Relaxed surfaces of Sn3S4 (Pm-3m)

Miller indices refer to the conventional cell with roughly a = 5.5 Å. A slab's termination, or an adsorbate's site, needn't be the most stable one. Unless it was free, the lattice is the bulk crystal's, which may come from another functional.

A (221) slab (24 S and 18 Sn atoms), relaxed in r2SCAN+rVV10 with the first 18 atoms held:
42
Lattice="7.7369 0 0 3.8685 11.6054 0 0 0 25.2217" pbc="T T F"
Sn 1.934 0.645 10.787
Sn 5.803 0.645 10.787
S 3.868 6.447 10.787
S 7.737 6.447 10.787
S 1.934 3.224 11.699
S 5.803 3.224 11.699
Sn 7.737 9.026 11.699
S 0 0 12.611
S 3.868 0 12.611
Sn 1.934 5.803 12.611
Sn 5.803 5.803 12.611
Sn 3.868 2.579 13.523
S 5.803 8.382 13.523
S 9.671 8.382 13.523
S 3.868 5.158 14.434
S 7.737 5.158 14.434
Sn 5.803 10.961 14.434
Sn 9.671 10.961 14.434
S 3.659 7.245 7.107
Sn 5.599 1.976 7.318
S 1.689 4.219 8.067
S 5.902 4.43 8.093
Sn 3.934 9.527 8.072
Sn 7.941 8.062 8.445
Sn 3.689 5.398 8.664
S 7.571 1.37 9.026
S 4 1.123 9.062
S 6.071 9.477 9.574
S 9.653 9.525 9.768
Sn 7.788 3.828 9.987
Sn 3.816 7.724 15.344
S 1.664 1.831 15.465
S 5.353 2.392 15.97
Sn 6.038 4.761 16.181
S 3.777 10.13 16.215
S 7.864 10.73 16.207
Sn 1.803 4.53 16.368
S 9.611 7.19 16.896
S 5.429 6.891 17.093
Sn 7.53 1.586 17.229
Sn 9.403 9.492 17.845
S 7.592 4.089 18.026

A (221) slab (24 S and 18 Sn atoms), relaxed in r2SCAN+rVV10 with the first 14 atoms held:
42
Lattice="7.7369 0 0 3.8685 11.6054 0 0 0 24.3098" pbc="T T F"
S 0 0 10.787
S 3.868 0 10.787
Sn 1.934 5.803 10.787
Sn 5.803 5.803 10.787
Sn 3.868 2.579 11.699
S 5.803 8.382 11.699
S 9.671 8.382 11.699
S 3.868 5.158 12.611
S 7.737 5.158 12.611
Sn 5.803 10.961 12.611
Sn 9.671 10.961 12.611
S 1.934 1.934 13.523
S 5.803 1.934 13.523
Sn 3.868 7.737 13.523
Sn 5.76 7.535 7.059
Sn 9.714 7.535 7.059
S 3.868 0.904 7.239
S 7.737 1.017 7.228
Sn 7.737 3.564 7.988
S 3.868 6.411 8.332
S 5.758 9.642 8.518
S 9.716 9.642 8.518
S 7.737 6.678 8.735
Sn 1.957 0.613 8.783
Sn 5.78 0.613 8.783
S 1.941 3.041 9.614
S 5.796 3.041 9.614
Sn 7.737 8.992 9.986
Sn 1.978 4.348 14.557
Sn 5.759 4.348 14.557
S 3.868 10.263 14.664
S 7.737 9.819 15.062
S 5.619 6.77 15.238
S 9.855 6.77 15.238
Sn 7.737 1.433 15.472
S 3.868 3.735 16.009
S 7.737 3.902 16.097
Sn 7.737 7.554 16.398
Sn 5.689 10.121 16.707
Sn 9.785 10.121 16.707
S 1.898 0.932 16.933
S 5.838 0.932 16.933

A (211) slab (20 S and 15 Sn atoms), relaxed in r2SCAN+rVV10 with the first 14 atoms held:
35
Lattice="7.7369 0 0 0 9.4757 0 0 0 24.3305" pbc="T T F"
S 1.934 1.579 10.49
S 5.803 1.579 10.49
Sn 1.934 6.317 10.49
Sn 5.803 6.317 10.49
Sn 0 0 11.607
S 0 4.738 11.607
S 3.868 4.738 11.607
Sn 1.934 3.159 12.724
Sn 5.803 3.159 12.724
S 1.934 7.896 12.724
S 5.803 7.896 12.724
S 0 1.579 13.84
S 3.868 1.579 13.84
Sn 3.868 6.317 13.84
S 0 1.509 7.121
Sn 0 4.056 7.066
S 3.868 1.699 7.257
Sn 1.957 0.201 8.262
Sn 5.78 0.201 8.262
S 2.07 4.729 8.462
S 5.667 4.729 8.462
Sn 3.868 3.104 9.306
S 3.868 7.64 9.472
S 0 7.69 9.494
S 1.987 4.907 14.718
S 5.75 4.907 14.718
Sn 2.011 0.101 15.095
Sn 5.726 0.101 15.095
S 3.868 7.69 16.063
S 0 7.656 16.521
Sn 0 2.947 16.73
Sn 1.815 5.963 17.035
Sn 5.922 5.963 17.035
S 1.945 1.536 17.121
S 5.792 1.536 17.121

A (210) slab (40 S and 30 Sn atoms), relaxed in r2SCAN+rVV10 with the first 20 atoms held:
70
Lattice="10.9417 0 0 0 12.2331 0 0 0 26.5131" pbc="T T F"
S 0 3.67 12.033
Sn 2.735 3.67 12.033
S 5.471 3.67 12.033
Sn 8.206 3.67 12.033
S 2.735 9.787 12.033
S 8.206 9.787 12.033
Sn 0 1.223 13.257
S 2.735 1.223 13.257
Sn 5.471 1.223 13.257
S 8.206 1.223 13.257
S 0 7.34 13.257
Sn 2.735 7.34 13.257
S 5.471 7.34 13.257
Sn 8.206 7.34 13.257
S 2.735 4.893 14.48
S 8.206 4.893 14.48
S 0 11.01 14.48
Sn 2.735 11.01 14.48
S 5.471 11.01 14.48
Sn 8.206 11.01 14.48
S 0.066 0.668 7.018
S 2.763 7.469 7.014
Sn 2.494 1.38 7.351
Sn 2.829 5.054 7.363
Sn 8.865 4.338 8.271
Sn 5.536 10.996 8.382
S 2.693 11.081 8.476
S 8.304 11.074 8.484
S 4.962 4.714 8.608
Sn 0.023 11.141 8.63
S 0.339 5.119 8.724
S 0.016 8.727 8.84
Sn 2.772 8.483 9.249
S 5.49 8.594 9.209
Sn 8.239 8.712 9.637
S 2.458 2.059 9.814
S 8.247 2.382 9.837
S 8.268 5.769 10.5
S 5.463 0 10.709
Sn 5.437 5.979 10.672
Sn 8.297 12.194 10.779
S 2.687 6.303 10.939
Sn 2.913 12.083 10.851
Sn 0.014 5.982 11.048
S 10.923 11.921 10.951
Sn 5.485 8.698 15.465
S 5.453 2.759 15.562
S 8.158 8.376 15.574
Sn 2.826 2.486 15.734
Sn 8.384 2.597 15.662
S 10.934 2.447 15.804
Sn 10.908 8.7 15.841
S 2.797 8.91 16.013
S 2.776 0.064 16.676
S 7.929 0.388 16.699
Sn 2.768 5.968 16.877
S 0.019 6.086 17.304
Sn 8.243 6.196 17.264
S 5.487 5.953 17.674
S 5.81 9.561 17.789
Sn 5.494 3.539 17.883
S 10.433 9.966 17.905
S 2.833 3.606 18.029
S 8.164 3.599 18.037
Sn 0.065 3.684 18.131
Sn 3.394 10.342 18.243
Sn 7.965 1.066 19.162
Sn 8.3 9.626 19.15
S 5.537 1.778 19.495
S 8.234 7.211 19.499

A (310) slab (24 S and 18 Sn atoms), relaxed in r2SCAN+rVV10 with the first 17 atoms held:
42
Lattice="5.4708 0 0 0 17.3003 0 0 0 26.3902" pbc="T T F"
S 2.735 1.73 11.465
Sn 0 10.38 11.465
S 2.735 10.38 11.465
S 0 7.785 12.33
Sn 2.735 7.785 12.33
S 0 16.435 12.33
Sn 2.735 16.435 12.33
Sn 0 5.19 13.195
S 2.735 5.19 13.195
S 2.735 13.84 13.195
S 0 2.595 14.06
Sn 2.735 2.595 14.06
S 0 11.245 14.06
Sn 2.735 11.245 14.06
Sn 0 0 14.925
S 2.735 0 14.925
S 2.735 8.65 14.925
S 2.735 13.867 6.741
Sn 2.735 16.254 7.457
S 0 16.629 8.231
Sn 2.735 9.333 8.938
Sn 2.735 12.695 8.858
S 0 9.77 9.026
S 0 12.833 9.809
S 2.735 7.047 9.977
S 2.735 15.251 9.964
Sn 0 15.222 10.125
Sn 2.735 4.019 10.345
S 0 4.379 10.897
Sn 2.735 14.627 15.557
Sn 2.735 5.934 15.816
S 0 6.217 15.816
S 0 14.758 16.102
Sn 0 12.168 16.481
S 2.735 12.022 16.587
S 2.735 3.583 16.676
Sn 2.735 9.442 17.427
Sn 0 6.908 18.182
S 2.735 6.751 18.316
S 0 9.32 18.28
Sn 2.735 4.213 19.166
S 0 5.085 19.691
